Relaxed structures: Pm-3m TbZn(110) on R-3c Al2O3(01-12)

4 cells of TbZn(110) on 3 of Al2O3(01-12), with [1-10] along [01-1-1]; the film is strained by +2.0% and +0.4% in the plane and −0.7% along its normal. The learned potential PET-MAD placed the film on the substrate, for up to three pairs of terminations. DFT then relaxed up to 6 Å on each side of the interface, with the rest of the substrate held and the rest of the film rigid, and the same atoms of each slab alone.

The interface (60 Al, 90 O, 20 Tb and 20 Zn atoms), relaxed in r2SCAN+rVV10:
190
Lattice="0 5.1145 0 -14.2472 0 0 0 0 43.2" pbc="T T F"
O -11.106 1.017 7.554
O -6.357 1.017 7.554
O -1.608 1.017 7.554
O -10.264 3.575 7.556
O -5.515 3.575 7.556
O -0.766 3.575 7.556
Al -9.633 0.123 7.963
Al -4.884 0.123 7.963
Al -0.135 0.123 7.963
Al -11.737 2.68 7.963
Al -6.988 2.68 7.963
Al -2.239 2.68 7.963
O -13.317 1.597 8.469
O -8.568 1.597 8.469
O -3.819 1.597 8.469
O -12.803 4.154 8.469
O -8.053 4.154 8.469
O -3.304 4.154 8.469
Al -11.89 0.474 9.244
Al -7.141 0.474 9.244
Al -2.392 0.474 9.244
Al -14.229 3.032 9.245
Al -9.48 3.032 9.245
Al -4.731 3.032 9.245
O -11.137 2.291 9.693
O -6.388 2.291 9.693
O -1.639 2.291 9.693
O -10.233 4.849 9.694
O -5.484 4.849 9.694
O -0.735 4.849 9.694
O -12.609 0.562 10.97
O -7.86 0.562 10.97
O -3.111 0.562 10.97
O -13.511 3.118 10.971
O -8.762 3.118 10.971
O -4.013 3.118 10.971
Al -11.872 2.348 11.356
Al -7.122 2.348 11.356
Al -2.373 2.348 11.356
Al -9.499 4.905 11.357
Al -4.75 4.905 11.357
Al -0.001 4.905 11.357
O -10.418 1.233 12.064
O -5.669 1.233 12.064
O -0.92 1.233 12.064
O -10.953 3.791 12.064
O -6.203 3.791 12.064
O -1.454 3.791 12.064
Al -11.873 0.119 12.772
Al -7.124 0.119 12.772
Al -2.374 0.119 12.772
Al -9.498 2.676 12.772
Al -4.749 2.676 12.772
Al 0 2.676 12.772
O -12.6 1.909 13.127
O -7.851 1.909 13.127
O -3.102 1.909 13.127
O -13.52 4.466 13.127
O -8.771 4.466 13.127
O -4.022 4.466 13.127
O -11.145 0.206 14.473
O -6.396 0.206 14.473
O -1.647 0.206 14.473
O -10.225 2.763 14.473
O -5.476 2.763 14.473
O -0.727 2.763 14.473
Al -11.873 1.996 14.828
Al -7.124 1.996 14.828
Al -2.374 1.996 14.828
Al -9.498 4.553 14.828
Al -4.749 4.553 14.828
Al 0 4.553 14.828
O -13.327 0.881 15.536
O -8.578 0.881 15.536
O -3.829 0.881 15.536
O -12.793 3.438 15.536
O -8.044 3.438 15.536
O -3.295 3.438 15.536
Al -9.498 2.323 16.244
Al -4.749 2.323 16.244
Al 0 2.323 16.244
Al -11.873 4.881 16.244
Al -7.124 4.881 16.244
Al -2.374 4.881 16.244
O -11.145 1.556 16.599
O -6.396 1.556 16.599
O -1.647 1.556 16.599
O -10.225 4.114 16.599
O -5.476 4.114 16.599
O -0.727 4.114 16.599
O -13.52 2.411 17.944
O -8.771 2.411 17.944
O -4.022 2.411 17.944
O -12.6 4.968 17.944
O -7.851 4.968 17.944
O -3.102 4.968 17.944
Al -11.873 1.643 18.3
Al -7.124 1.643 18.3
Al -2.374 1.643 18.3
Al -9.498 4.201 18.3
Al -4.749 4.201 18.3
Al 0 4.201 18.3
O -10.423 0.528 19.008
O -5.667 0.53 18.998
O -0.913 0.527 18.999
O -10.957 3.085 19.012
O -6.207 3.087 18.998
O -1.446 3.081 19.008
Al -9.493 1.963 19.72
Al -4.748 1.97 19.717
Al -0.001 1.966 19.729
Al -11.875 4.529 19.723
Al -7.125 4.529 19.698
Al -2.371 4.524 19.698
O -12.611 1.194 20.105
O -7.853 1.191 20.09
O -3.095 1.201 20.07
O -13.507 3.753 20.113
O -8.781 3.772 20.069
O -4.013 3.762 20.077
O -10.233 2.039 21.405
O -0.715 2.019 21.428
O -5.447 2.051 21.398
O -11.166 4.626 21.428
O -6.41 4.598 21.377
O -1.615 4.599 21.372
Al -9.521 3.885 21.743
Al -11.86 1.255 21.809
Al -7.038 1.261 21.794
Al -2.394 1.276 21.771
Al -14.214 3.842 21.825
Al -4.764 3.828 21.784
O -8.015 2.699 22.412
O -3.804 0.144 22.506
O -3.285 2.707 22.517
O -8.572 0.159 22.608
O -12.773 2.689 22.592
O -13.275 0.163 22.654
Al -7.09 4.113 23.123
Al -2.338 4.161 23.051
Al -0.1 1.657 23.24
Al -9.457 1.757 23.16
Al -11.825 4.121 23.324
Al -4.722 1.684 23.363
O -10.163 3.418 23.445
O -6.318 0.752 23.528
O -1.665 0.753 23.527
O -5.471 3.412 23.501
O -0.792 3.375 23.502
O -10.983 0.819 23.656
Tb -9.337 4.689 25.203
Tb -12.319 1.106 25.492
Tb -5.68 4.817 25.514
Tb -1.962 0.753 25.741
Zn -7.646 2.38 25.689
Zn -0.175 3.246 25.651
Zn -4.389 2.205 25.976
Zn -11.832 3.665 26.145
Zn -7.894 0.121 27.975
Tb -9.729 2.671 28.106
Zn -11.365 0.114 28.225
Zn -4.187 0.445 28.176
Tb -2.599 2.998 28.188
Tb -6.166 2.741 28.307
Zn -0.719 0.308 28.371
Tb -13.365 2.844 28.354
Tb -13.157 0.264 30.734
Tb -9.595 0.264 30.734
Tb -6.033 0.264 30.734
Tb -2.471 0.264 30.734
Zn -11.376 2.821 30.734
Zn -7.814 2.821 30.734
Zn -4.252 2.821 30.734
Zn -0.69 2.821 30.734
Tb -13.153 2.819 33.213
Tb -9.591 2.819 33.213
Tb -6.03 2.819 33.213
Tb -2.468 2.819 33.213
Zn -11.373 0.263 33.252
Zn -7.812 0.263 33.252
Zn -4.25 0.263 33.252
Zn -0.688 0.263 33.252
Tb -13.16 0.259 35.675
Tb -9.598 0.259 35.675
Tb -6.036 0.259 35.675
Tb -2.474 0.259 35.675
Zn -11.378 2.815 35.657
Zn -7.816 2.815 35.657
Zn -4.254 2.815 35.657
Zn -0.692 2.815 35.657

The strained slab of Pm-3m TbZn(110) alone (20 Tb and 20 Zn atoms), relaxed in r2SCAN+rVV10:
40
Lattice="0 5.1145 0 -14.2472 0 0 0 0 23.04" pbc="T T F"
Tb -13.117 0.232 6.617
Tb -9.556 0.232 6.617
Tb -5.994 0.232 6.617
Tb -2.432 0.232 6.617
Zn -11.337 2.789 6.625
Zn -7.775 2.789 6.625
Zn -4.213 2.789 6.625
Zn -0.651 2.789 6.625
Zn -11.336 0.233 9.011
Zn -7.775 0.233 9.011
Zn -4.213 0.233 9.011
Zn -0.651 0.233 9.011
Tb -13.118 2.79 9.046
Tb -9.556 2.79 9.046
Tb -5.994 2.79 9.046
Tb -2.433 2.79 9.046
Tb -13.118 0.234 11.52
Tb -9.556 0.234 11.52
Tb -5.994 0.234 11.52
Tb -2.432 0.234 11.52
Zn -11.337 2.791 11.52
Zn -7.775 2.791 11.52
Zn -4.213 2.791 11.52
Zn -0.651 2.791 11.52
Zn -11.334 0.233 14.038
Zn -7.773 0.233 14.038
Zn -4.211 0.233 14.038
Zn -0.649 0.233 14.038
Tb -13.114 2.789 13.999
Tb -9.552 2.789 13.999
Tb -5.99 2.789 13.999
Tb -2.429 2.789 13.999
Zn -11.339 2.785 16.443
Zn -7.777 2.785 16.443
Zn -4.215 2.785 16.443
Zn -0.653 2.785 16.443
Tb -13.121 0.229 16.46
Tb -9.559 0.229 16.46
Tb -5.997 0.229 16.46
Tb -2.435 0.229 16.46
